Relaxed structures: amorphous SiO2/HfO2 with an oxide layer of 50% Ba and 50% U

Each slab has the added oxide between SiO2 below and HfO2 above. Learned potentials melted, quenched and relaxed it. DFT then relaxed only its middle, for up to 12 steps.

A slab (Ba4Hf24O112Si24U4), relaxed in r2SCAN:
168
Lattice="10.5 0 0 0 10.5 0 0 0 30" pbc="T T F"
O 4.976 3.59 5.398
O 7.311 4.863 5.449
O 5.118 6.359 5.458
O 6.064 8.851 5.51
O 5.819 0.955 5.599
O 8.28 0.032 5.73
O 8.697 2.614 5.704
O 0.345 1.408 5.776
O 3.318 1.573 5.876
Si 5.746 4.946 5.914
Si 4.845 2.131 6.15
O 3.46 8.271 6.113
Si 6.719 10.214 6.135
O 9.864 5.05 6.207
Si 5.002 7.804 6.188
Si 9.296 1.217 6.28
Si 8.514 4.124 6.261
Si 1.825 1.175 6.454
O 1.703 10.051 6.46
O 1.164 7.209 6.665
Si 2.095 8.552 6.94
Si 0.31 5.913 7.239
O 5.679 4.941 7.547
O 1.847 2.175 7.742
O 5.481 2.404 7.66
O 7.958 3.794 7.758
O 5.318 7.782 7.788
O 6.62 9.999 7.772
O 9.252 0.925 7.909
O 1.253 4.799 7.971
Si 6.4 3.652 8.231
O 9.771 6.56 8.264
O 2.117 8.838 8.538
Si 1.799 3.466 8.72
Si 5.643 9.071 8.721
O 3.416 3.895 8.854
O 8.858 8.914 8.938
O 4.357 10.012 9.039
Si 8.835 0.032 9.222
Si 9.657 7.631 9.541
Si 2.993 9.434 9.725
O 5.99 3.718 9.794
Si 4.492 4.381 9.953
O 4.731 5.975 10.066
O 7.545 0.297 10.19
O 10.074 0.451 10.152
O 5.97 8.317 10.166
O 1.345 3.549 10.288
O 2.09 0.07 10.386
O 0.306 8.416 10.441
O 8.958 6.594 10.561
O 3.049 8.227 10.782
Si 0.62 10.006 10.887
Si 5.478 7.026 11.056
O 3.824 3.857 11.355
Si 2.208 4.2 11.542
O 2.158 5.831 11.668
O 6.732 6.355 11.811
Si 7.515 0.339 11.863
Si 8.314 6.08 11.931
Si 2.845 7.276 12.086
O 8.193 1.814 12.17
O 8.512 4.509 12.263
O 4.48 7.185 12.376
O 8.435 9.563 12.448
O 0.578 10.26 12.434
O 6.088 0.219 12.516
O 1.832 3.401 12.867
Si 8.356 3.108 13.117
O 8.92 6.984 13.142
O 2.006 7.923 13.305
Ba 4.685 2.12 13.355
Si 8.83 8.552 13.653
O 3.448 10.49 13.677
O 9.701 2.925 14.005
Hf 1.661 10.053 14.052
O 7.14 3.189 14.197
O 10.169 8.854 14.55
O 0.64 5.258 14.784
Ba 5.079 8.922 14.813
U 1.057 3.36 14.853
O 3.402 6.423 14.896
O 7.737 8.473 14.873
O 1.325 1.395 14.995
O 3.148 3.74 15.37
Hf 1.417 7.208 15.377
O 6.017 0.947 15.729
O 1.996 9.061 15.822
Ba 7.938 5.742 16.042
U 7.365 2.076 16.282
O 8.814 0.41 16.448
U 3.997 5.316 16.414
O 8.672 3.348 16.601
O 5.424 6.749 16.563
Hf 8.942 8.951 16.568
O 5.685 3.996 16.659
O 10.263 7.29 16.651
O 0.987 3.277 16.989
O 2.138 6.378 17.093
Ba 1.063 0.527 17.596
O 7.472 8.189 17.586
O 6.958 2.166 18.369
O 4.233 2.431 18.514
O 9.549 5.507 18.53
O 4.651 8.802 18.461
O 9.996 8.961 18.512
O 4.358 5.483 18.582
O 6.916 5.462 18.631
Hf 5.966 7.349 18.641
Hf 0.505 7.089 18.705
O 9.577 2.054 18.756
U 0.225 3.705 18.875
Hf 5.737 3.733 18.929
O 1.487 5.258 19.443
O 2.433 0.107 19.56
O 1.592 2.585 19.736
O 2.202 7.61 19.74
O 7.361 10.477 19.873
Hf 3.424 1.808 20.147
Hf 3.614 9.132 20.082
Hf 8.189 1.731 20.181
Hf 8.256 5.566 20.203
Hf 3.271 5.765 20.25
O 7.355 7.442 20.193
Hf 8.715 9.105 20.179
O 7.226 3.678 20.405
O 9.909 7.185 20.541
O 4.388 3.886 20.643
O 4.651 7.225 20.633
O 4.668 0.302 20.742
O 9.728 0.301 20.74
O 9.783 3.94 20.673
O 3.389 2.041 22.317
O 8.64 2.037 22.317
O 3.392 5.534 22.312
O 8.639 5.539 22.312
O 8.637 9.049 22.308
O 3.389 9.05 22.309
O 0.664 2.039 22.516
O 5.915 2.036 22.506
O 0.662 5.536 22.509
O 5.913 5.532 22.513
O 0.662 9.04 22.506
O 5.911 9.035 22.509
Hf 4.796 0.286 22.798
Hf 10.046 0.289 22.801
Hf 4.796 3.783 22.803
Hf 10.048 3.786 22.804
Hf 4.802 7.284 22.799
Hf 10.049 7.289 22.796
Hf 2.133 2.037 23.903
Hf 7.379 2.033 23.899
Hf 2.134 5.536 23.895
Hf 7.384 5.533 23.898
Hf 2.133 9.041 23.893
Hf 7.384 9.038 23.895
O 0.98 0.286 24.327
O 3.422 0.289 24.271
O 6.229 0.286 24.324
O 8.671 0.285 24.273
O 0.983 3.79 24.33
O 3.424 3.788 24.276
O 6.232 3.781 24.328
O 8.672 3.788 24.272
O 0.987 7.289 24.318
O 3.426 7.29 24.265
O 6.237 7.284 24.324
O 8.676 7.29 24.265

A slab (Ba4Hf24O112Si24U4), relaxed in r2SCAN:
168
Lattice="10.5 0 0 0 10.5 0 0 0 31" pbc="T T F"
O 4.485 0.013 5.241
O 4.401 7.62 5.303
O 4.502 2.638 5.787
Si 3.951 9.093 5.839
O 2.312 8.982 5.881
O 3.802 5.15 5.983
Si 5.057 1.201 6.238
O 6.688 1.162 6.403
O 2.048 3.235 6.615
Si 3.596 3.694 6.631
Si 4.222 6.594 6.584
O 0.42 6.954 7.018
Si 1.615 8.083 7.09
O 10.227 4.294 7.24
O 8.996 0.065 7.29
O 5.656 6.439 7.326
O 4.698 9.013 7.303
O 8.428 6.353 7.516
O 2.917 7.122 7.499
Si 7.608 0.792 7.719
Si 0.862 3.185 7.715
O 4.47 0.941 7.755
Si 9.959 5.845 7.757
O 0.477 1.61 7.898
O 0.916 9.347 7.891
Si 10.395 0.1 8.152
O 4.059 3.789 8.179
Si 6.963 6.134 8.218
O 6.933 4.547 8.509
Si 5.059 10.08 8.451
O 8.03 2.126 8.59
O 6.671 10.283 8.618
O 1.39 3.783 9.142
O 10.363 5.932 9.297
Si 7.242 3.314 9.48
O 6.777 7.097 9.476
O 9.851 10.208 9.646
Si 4.13 3.074 9.665
O 3.362 1.657 9.93
O 4.593 9.874 9.947
O 5.739 2.816 9.998
Si 0.535 6.605 10.583
O 1.945 7.402 10.616
Si 1.646 3.876 10.715
O 3.319 4.025 10.777
Si 3.652 0.342 10.867
O 8.078 3.694 10.853
O 9.951 7.77 10.904
Si 9.353 9.298 10.916
O 7.773 8.908 11.025
O 2.372 9.857 11.03
Si 6.874 7.498 11.051
O 1.054 2.589 11.439
O 0.989 5.225 11.408
O 7.572 6.144 11.686
O 5.604 7.823 11.897
Si 2.198 8.448 11.857
O 9.501 10.417 12.091
O 4.358 0.807 12.23
Ba 7.055 1.106 12.236
Si 7.949 4.692 12.257
O 0.777 8.601 12.748
U 0.498 1.281 13.059
O 6.874 3.8 13.097
O 3.107 7.912 13.051
O 2.068 0.19 13.228
O 9.188 5.04 13.266
O 9.517 2.272 13.493
Ba 3.045 4.989 13.794
O 2.061 2.488 13.981
O 4.74 2.907 14.289
Ba 5.365 8.045 14.319
O 5.785 0.145 14.378
U 3.655 1.107 14.497
O 1.173 6.637 14.569
Si 6.212 3.624 14.695
O 5.867 5.295 14.797
U 1.123 8.662 14.756
O 7.213 2.184 14.929
O 0.197 10.498 14.88
Hf 9.769 5.827 15.001
O 3.352 9.828 15.122
O 9.522 7.828 15.367
Si 6.645 0.78 15.608
O 0.564 4.543 15.929
O 7.852 10.325 16.057
O 8.305 5.202 16.217
O 2.73 1.653 16.311
O 6.062 3.621 16.437
Ba 9.641 1.986 16.494
O 6.894 7.483 16.645
O 1.541 8.535 16.621
O 5.61 1.055 16.802
U 6.426 5.591 17.023
O 4.45 6.075 17.04
Hf 8.622 8.736 17.152
Si 0.955 4.672 17.506
Si 2.446 2.146 17.816
O 2.375 3.811 17.788
O 1.65 6.054 17.97
O 9.864 10.056 17.965
O 9.862 7.303 18.068
O 7.868 2.629 18.277
O 10.207 4.098 18.287
O 1.053 1.65 18.4
Hf 5.93 2.31 18.373
O 3.775 1.863 18.678
O 5.338 4.21 18.699
Hf 1.336 8.069 18.661
Hf 3.575 5.518 18.828
O 7.741 8.608 19.047
O 2.126 9.901 19.128
O 7.617 5.561 19.285
O 5.251 6.565 19.557
O 5.025 9.421 19.58
Hf 0.14 0.252 19.712
O 2.855 7.254 19.694
Hf 8.837 3.672 19.752
Hf 8.947 7.073 19.838
O 6.013 1.116 20.036
Hf 3.726 0.329 20.059
O 0.205 8.438 20.285
O 9.653 1.973 20.425
Hf 6.977 9.868 20.581
O 3.915 4.629 20.7
Hf 5.977 5.026 20.714
O 9.764 5.326 20.687
O 7.097 3.441 20.888
Hf 4.45 7.925 20.863
O 8.911 10.072 20.983
O 1.252 3.401 21.088
O 1.222 0.459 21.433
O 3.833 1.837 21.532
O 6.431 8.185 21.579
O 3.617 9.669 21.725
O 9.017 7.369 21.866
Hf 2.765 3.815 22.216
Hf 0.185 2.143 22.256
O 3.781 7.006 22.43
O 6.258 5.728 22.588
Hf 10.086 9.122 22.597
Hf 5.446 2.032 22.739
Hf 10.249 5.622 22.668
O 6.296 0.006 22.79
O 1.751 5.376 22.934
Hf 2.655 0.285 23.169
O 9.845 3.71 23.216
O 9.803 0.542 23.312
O 1.903 2.213 23.342
Hf 7.517 7.328 23.251
O 4.537 3.837 23.444
O 7.325 2.417 23.507
O 1.369 9.34 23.473
O 0.283 7.251 23.721
Hf 2.374 7.409 23.725
O 8.459 9.008 23.868
O 4.371 1.028 23.993
O 8.581 5.75 23.957
Hf 8.093 0.666 24.428
O 3.491 9.142 24.425
Hf 5.411 9.593 24.407
Hf 5.178 5.55 24.467
Hf 8.217 3.793 24.642
O 5.976 7.621 24.577
O 3.424 6.282 24.969
O 6.563 4.552 25.441
O 8.816 2.137 25.546
O 6.651 10.474 25.597

A slab (Ba4Hf24O112Si24U4), relaxed in r2SCAN:
168
Lattice="10.5 0 0 0 10.5 0 0 0 30" pbc="T T F"
O 0.985 2.749 5.31
O 1.237 5.369 5.437
O 4.037 5.784 5.508
O 2.121 0.061 5.684
O 10.129 0.573 5.685
O 2.299 7.861 5.662
O 9.185 4.072 5.893
Si 1.067 1.28 6.019
Si 0.334 4.105 6.007
O 6.572 4.59 5.996
Si 2.515 6.272 5.985
O 8.583 8.67 5.989
O 7.373 2.01 6.072
O 6.233 7.219 6.056
Si 5.492 5.781 6.322
Si 7.741 3.559 6.524
O 6.373 9.893 6.529
Si 1.964 9.177 6.559
Si 9.562 9.841 6.598
Si 7.108 8.425 6.688
Si 7.122 0.737 7.087
O 0.416 9.106 7.109
O 8.574 0.166 7.614
O 1.441 1.63 7.588
O 0.587 4.054 7.608
O 2.531 6.176 7.603
O 5.068 5.57 7.882
O 2.905 9.26 7.885
O 7.752 3.458 8.179
O 3.155 3.699 8.153
O 7.347 8.009 8.248
O 6.284 1.317 8.344
Si 1.657 3.068 8.325
Si 3.575 5.255 8.437
Si 6.938 2.496 9.246
O 9.474 9.201 9.431
Si 3.123 9.912 9.383
Si 8.058 8.4 9.633
O 3.563 1.005 9.657
O 1.378 2.828 9.897
O 3.334 5.596 9.991
O 5.584 2.913 10.059
O 4.336 9.098 10.073
O 1.652 9.718 10.058
O 7.984 1.92 10.315
O 8.564 7.017 10.333
O 0.722 6.332 10.37
O 7.002 9.222 10.504
Si 0.111 9.639 10.506
Si 4.601 1.746 10.704
O 10.211 0.596 11.055
Si 2.156 5.918 11.084
Si 9.943 6.936 11.174
Si 5.518 9.418 11.199
O 5.448 0.569 11.43
Si 1.003 3.161 11.434
Si 9.088 1.711 11.459
O 9.905 3.126 11.55
O 10.47 8.442 11.619
O 1.73 4.523 11.822
O 3.934 2.623 11.921
O 2.707 6.876 12.2
O 9.622 6.145 12.527
O 5.357 8.557 12.491
O 1.526 2.175 12.703
O 8.598 1.309 12.919
Si 3.05 2.526 13.289
O 7.325 4.695 13.31
Ba 5.12 6.263 13.253
Si 8.493 5.707 13.673
O 9.664 9.487 13.984
Ba 1.296 7.685 14.084
O 3.614 1.348 14.227
O 3.101 3.858 14.21
O 7.831 7.126 14.238
Ba 6.569 2.124 14.304
U 10.306 0.965 14.543
O 9.55 5.207 14.802
O 7.02 9.988 14.811
O 1.473 10.335 14.807
O 9.454 2.467 15.058
U 8.368 8.85 15.445
O 3.048 6.422 15.614
O 5.242 4.9 16.028
Hf 3.112 4.582 16.104
O 9.35 0.066 16.151
U 2.922 0.799 16.255
O 1.322 1.918 16.314
O 4.434 10.279 16.307
O 10.252 7.504 16.433
Hf 9.702 5.506 16.697
O 4.045 2.53 16.769
O 7.299 3.083 16.764
O 1.007 4.487 16.752
Si 6.525 4.515 16.922
O 7.678 5.652 16.947
O 7.23 8.52 17.13
Ba 4.498 7.893 17.286
O 2.05 9.442 17.644
Hf 0.887 3.076 18.264
O 9.521 4.064 18.294
O 2.922 4.243 18.313
O 5.917 4.211 18.455
O 2.319 6.848 18.525
U 0.792 8.097 18.511
O 9.724 1.623 18.64
O 2.543 1.58 18.672
O 9.592 6.591 18.685
O 9.62 9.21 18.656
O 6.092 1.566 18.77
Hf 7.918 2.668 18.769
Hf 4.336 2.77 18.896
O 6.11 6.855 18.888
Hf 7.832 7.794 18.924
O 4.332 9.65 19.628
O 0.921 4.119 20.012
O 7.514 9.386 20.038
Hf 9.697 0.247 20.137
Hf 2.647 5.455 20.129
Hf 5.976 0.141 20.186
Hf 2.639 0.172 20.163
O 7.833 4.099 20.202
Hf 9.627 5.213 20.205
Hf 5.993 5.406 20.212
O 1.067 9.353 20.186
O 4.318 4.122 20.405
O 7.96 1.381 20.567
O 0.823 6.611 20.623
O 0.836 1.322 20.685
O 4.283 1.477 20.664
O 4.26 6.606 20.681
O 7.936 6.602 20.671
O 2.587 0.224 22.29
O 6.096 0.227 22.288
O 9.597 0.227 22.284
O 2.584 5.476 22.292
O 6.094 5.481 22.288
O 9.591 5.48 22.294
O 2.589 2.748 22.49
O 6.092 2.752 22.48
O 9.59 2.754 22.482
O 2.599 8.001 22.487
O 6.099 8.004 22.479
O 9.602 8.002 22.487
Hf 0.838 1.634 22.773
Hf 4.342 1.636 22.776
Hf 7.843 1.636 22.769
Hf 0.848 6.884 22.78
Hf 4.348 6.887 22.774
Hf 7.848 6.887 22.774
Hf 2.59 4.219 23.875
Hf 6.093 4.221 23.869
Hf 9.591 4.22 23.875
Hf 2.599 9.47 23.876
Hf 6.101 9.469 23.87
Hf 9.601 9.472 23.871
O 0.843 0.258 24.245
O 4.345 0.261 24.244
O 7.852 0.261 24.239
O 4.341 5.511 24.241
O 7.839 5.513 24.247
O 0.836 3.067 24.302
O 4.344 3.071 24.3
O 7.84 3.07 24.298
O 0.842 5.509 24.252
O 0.853 8.317 24.308
O 4.354 8.319 24.302
O 7.848 8.32 24.3

A slab (Ba4Hf24O112Si24U4), relaxed in r2SCAN:
168
Lattice="10.5 0 0 0 10.5 0 0 0 30" pbc="T T F"
O 5.09 1.649 5.294
O 2.459 2.173 5.309
O 3.092 10.142 5.276
O 7.808 2.2 5.559
O 2.63 7.328 5.583
Si 3.602 1.123 5.779
O 6.095 4.151 5.82
O 10.441 2.784 5.874
O 9.418 0.23 6.037
Si 6.279 2.517 6.011
O 2.141 4.635 5.967
O 0.182 6.115 6.029
Si 3.26 8.761 6.127
Si 1.507 3.139 6.206
Si 9.194 1.832 6.335
Si 1.749 6.162 6.359
O 4.846 8.746 6.35
O 8.343 5.433 6.466
O 9.32 8.074 6.594
Si 6.777 5.261 6.811
O 6.265 6.781 6.766
O 7.219 9.412 6.889
Si 9.443 6.507 6.965
Si 8.832 9.543 6.99
Si 6.088 8.315 7.256
O 3.617 1.126 7.41
O 6.202 2.205 7.609
O 2.619 8.9 7.604
O 1.699 2.822 7.801
O 8.988 1.961 7.96
O 1.749 6.509 7.967
O 6.53 4.688 8.31
Si 3.077 2.262 8.437
O 4.138 3.494 8.537
O 9.324 9.931 8.488
O 9.465 6.393 8.597
Si 5.746 3.326 8.688
Si 2.61 7.685 8.679
O 5.972 8.357 8.889
O 3.969 6.852 8.993
Si 9.263 0.911 9.135
O 0.115 1.334 9.896
O 2.997 1.608 9.89
Si 5.149 7.405 9.951
O 6.2 2.842 10.146
O 2.075 8.356 10.091
O 8.067 0.91 10.205
Si 9.477 6.362 10.2
O 5.589 0.274 10.58
O 8.015 6.785 10.694
O 10.311 7.606 10.741
Si 6.674 1.436 10.784
O 5.683 6.136 10.818
O 9.912 4.949 10.894
O 4.635 8.389 11.104
Si 0.98 8.509 11.3
Si 0.311 1.128 11.489
Si 3.165 1.512 11.487
Si 4.921 9.834 11.744
O 0.366 9.996 11.652
Si 6.997 6.221 11.793
O 3.415 10.464 11.95
O 1.678 1.745 12.076
O 4.137 2.52 12.236
O 7.506 4.687 12.226
O 9.707 1.955 12.318
O 6.841 1.743 12.354
O 1.331 7.932 12.809
U 9.622 4.163 12.875
O 6.95 7.115 13.111
O 5.648 9.77 13.129
O 0.888 3.978 13.235
U 5.895 3.385 13.328
O 4.908 4.908 13.448
O 9.817 6.222 13.386
Ba 8.063 10.353 13.761
Si 0.261 7.415 14.008
O 8.178 2.807 14.245
Ba 3.563 8.699 14.618
O 9.9 8.624 14.681
Ba 2.431 2.3 14.82
O 5.136 2.567 14.896
O 7.181 4.871 15.123
Hf 6.808 7.01 15.136
O 1.137 6.934 15.285
O 4.976 6.88 15.363
O 9.823 4.273 15.489
Si 8.281 3.746 15.599
O 6.909 8.964 15.613
O 2.22 4.366 16.048
O 1.716 9.759 16.331
Ba 4.653 4.724 16.705
Hf 0.725 5.314 16.758
Hf 0.104 8.426 16.824
O 4.586 9.975 16.776
O 7.997 2.928 16.936
O 9.474 6.596 16.943
O 6.909 6.303 17.208
O 3.163 1.977 17.438
Hf 6.48 9.689 17.466
O 8.508 8.865 17.638
Hf 2.943 0.028 17.777
O 1.279 7.012 17.871
O 0.743 4.193 18.508
O 6.594 0.94 18.635
U 8.086 6.855 18.565
O 0.446 9.283 18.612
O 6.044 4.07 18.695
O 6.117 8.211 18.686
Hf 7.562 2.833 18.901
O 1.447 1.089 18.981
Hf 2.408 2.998 19.096
O 3.481 4.687 19.188
O 8.541 4.756 19.371
O 4.026 10.141 19.462
O 9.322 2.326 19.772
O 9.42 7.28 19.761
Hf 1.238 7.695 19.839
O 3.185 7.605 19.88
U 10.42 0.467 20.101
O 3.935 2.421 20.318
Hf 5.025 4.286 20.348
Hf 10.289 4.306 20.341
Hf 5.307 0.87 20.37
Hf 5.005 8.007 20.385
O 8.885 10.127 20.462
O 5.935 6.185 20.692
O 6.478 2.637 20.805
O 1.161 2.829 20.81
O 0.954 5.928 20.799
O 1.234 9.509 20.91
O 6.138 9.622 20.957
O 5.102 0.856 22.513
O 10.353 0.861 22.502
O 5.098 4.351 22.515
O 10.348 4.357 22.502
O 5.099 7.847 22.515
O 10.35 7.859 22.503
O 2.382 0.856 22.697
O 7.63 0.854 22.707
O 2.378 4.36 22.7
O 7.625 4.351 22.715
O 2.379 7.859 22.699
O 7.628 7.853 22.71
Hf 1.264 2.607 22.981
Hf 6.513 2.601 23.002
Hf 1.263 6.108 22.983
Hf 6.513 6.102 23.002
Hf 1.265 9.608 22.983
Hf 6.517 9.603 22.997
Hf 3.848 0.854 24.094
Hf 9.105 0.855 24.092
Hf 3.846 4.355 24.096
Hf 9.105 4.352 24.094
Hf 3.847 7.854 24.096
Hf 9.103 7.854 24.093
O 2.701 2.607 24.51
O 5.143 2.602 24.474
O 7.958 2.601 24.527
O 10.401 2.607 24.459
O 2.701 6.109 24.515
O 5.144 6.1 24.474
O 7.959 6.106 24.523
O 10.399 6.106 24.46
O 2.7 9.606 24.518
O 5.143 9.604 24.465
O 7.957 9.606 24.524
O 10.399 9.61 24.458

A slab (Ba4Hf24O112Si24U4), relaxed in r2SCAN:
168
Lattice="10.5 0 0 0 10.5 0 0 0 30" pbc="T T F"
O 4.387 8.602 5.171
O 2.157 7.042 5.311
O 7.006 9.18 5.336
O 1.742 9.541 5.389
O 4.971 0.527 5.581
O 9.665 8.575 5.599
Si 2.89 8.423 5.747
Si 5.517 9.542 5.888
O 5.868 2.868 6.026
O 10.315 5.756 5.991
O 10.125 0.453 6.119
O 2.182 4.626 6.051
O 7.888 6.806 6.095
O 8.047 4.34 6.195
Si 8.16 8.385 6.17
Si 0.329 9.527 6.209
O 3.144 2.26 6.334
Si 1.388 6 6.288
Si 4.702 1.822 6.492
O 0.4 2.81 6.509
Si 8.85 5.644 6.66
Si 1.938 3.24 6.814
Si 7.188 3.207 6.917
Si 9.874 1.693 7.091
O 8.286 2.009 7.073
O 3.113 8.473 7.364
O 5.635 9.435 7.501
O 0.643 9.047 7.746
O 1.496 6.551 7.82
O 8.072 8.752 7.764
O 4.987 1.571 8.085
O 8.966 5.626 8.283
Si 1.843 8.073 8.288
O 1.97 3.516 8.399
O 6.578 3.609 8.387
O 10.328 1.296 8.575
Si 6.776 9.222 8.628
O 6.775 0.342 9.285
Si 6.04 2.003 9.259
O 6.436 8.099 9.739
Si 2.729 2.987 9.793
Si 9.198 5.769 9.849
O 2.005 8.272 9.891
O 4.334 2.728 10.028
Si 0.186 1.457 10.099
O 0.251 5.514 10.185
O 1.772 1.761 10.282
O 8.828 7.238 10.393
O 9.725 2.666 10.554
O 8.232 4.722 10.641
O 6.895 2.482 10.71
O 10.255 0.135 10.909
O 2.467 4.245 10.853
Si 7.413 7.753 11.006
Si 8.317 3.175 11.121
Ba 5.129 4.792 11.431
Si 1.263 5.203 11.384
Si 2.1 8.165 11.519
O 7.634 9.15 11.755
O 2.025 6.564 11.866
O 6.796 6.651 11.981
O 3.477 8.836 12.061
O 0.854 8.849 12.397
Si 0.075 10.316 12.455
O 0.46 4.524 12.602
O 8.595 3.16 12.754
O 1.019 0.991 13.029
Si 7.763 9.459 13.342
O 9.249 10.188 13.406
Si 9.696 4.144 13.559
O 6.04 4.476 13.757
O 5.025 7.185 13.782
O 6.458 10.356 13.765
O 8.88 5.45 14.01
U 4.507 8.999 13.959
Hf 7.004 6.182 14.068
O 7.721 8.127 14.217
O 2.821 2.841 14.428
O 2.562 7.864 14.403
O 3.434 0.02 14.765
Ba 6.905 2.255 14.932
O 10.248 3.371 14.871
U 1.598 1.627 15.015
U 0.902 8.074 15.262
O 0.648 0.077 15.449
O 0.954 6.012 15.607
O 4.909 8.784 15.891
O 6.474 6.1 16.076
O 9.8 8.153 16.072
Ba 3.716 5.271 16.158
O 1.607 3.411 16.753
Hf 0.016 4.632 16.765
O 2.133 8.38 16.903
O 9.017 2.056 17.001
O 5.935 3.679 17.003
O 8.508 4.81 17.029
Hf 3.78 10.11 16.979
O 2.421 1.094 17.056
Si 6.89 4.995 17.19
O 5.189 0.953 17.363
Ba 8.435 7.676 18.194
O 0.627 5.962 18.291
O 3.643 3.689 18.546
Hf 1.918 2.477 18.574
O 7.954 10.446 18.568
Hf 5.234 2.392 18.743
O 0.021 3.547 18.707
O 6.657 5.633 18.677
O 3.599 6.313 18.729
O 3.656 9.149 18.74
U 9.007 1.854 18.843
O 0.249 8.596 18.934
Hf 2.048 7.624 18.957
O 0.532 0.983 19.131
O 7.199 2.958 19.143
O 3.368 1.392 19.546
O 5.697 0.968 20.23
Hf 3.498 4.974 20.196
Hf 0.151 5.081 20.205
O 8.899 6.039 20.167
Hf 7.381 4.682 20.324
Hf 0.115 9.906 20.332
Hf 7.207 10.146 20.408
Hf 3.964 10.21 20.388
O 8.911 1.001 20.642
O 1.919 3.671 20.579
O 1.824 6.298 20.575
O 5.348 4.013 20.698
O 9.058 3.619 20.82
O 5.581 8.936 20.793
O 8.867 8.916 20.828
O 2.039 9.155 20.758
O 0.224 10.136 22.448
O 3.723 10.131 22.449
O 0.216 4.885 22.453
O 3.717 4.885 22.454
O 7.218 4.882 22.453
O 7.218 10.134 22.452
O 0.217 2.359 22.646
O 3.72 2.357 22.64
O 7.215 2.357 22.644
O 0.214 7.608 22.647
O 3.717 7.606 22.65
O 7.222 7.604 22.641
Hf 1.968 3.475 22.933
Hf 5.466 3.476 22.935
Hf 8.966 3.474 22.935
Hf 1.967 8.722 22.932
Hf 5.47 8.722 22.933
Hf 8.967 8.724 22.932
Hf 0.219 0.887 24.033
Hf 3.72 0.887 24.031
Hf 7.216 0.889 24.035
Hf 0.213 6.137 24.038
Hf 3.714 6.136 24.04
Hf 7.218 6.138 24.037
O 1.965 4.841 24.409
O 5.464 4.844 24.41
O 8.965 4.844 24.408
O 1.972 10.091 24.404
O 5.471 10.094 24.406
O 8.971 10.097 24.4
O 1.971 2.033 24.456
O 5.465 2.037 24.463
O 8.965 2.037 24.462
O 1.961 7.283 24.462
O 5.47 7.285 24.46
O 8.963 7.289 24.468
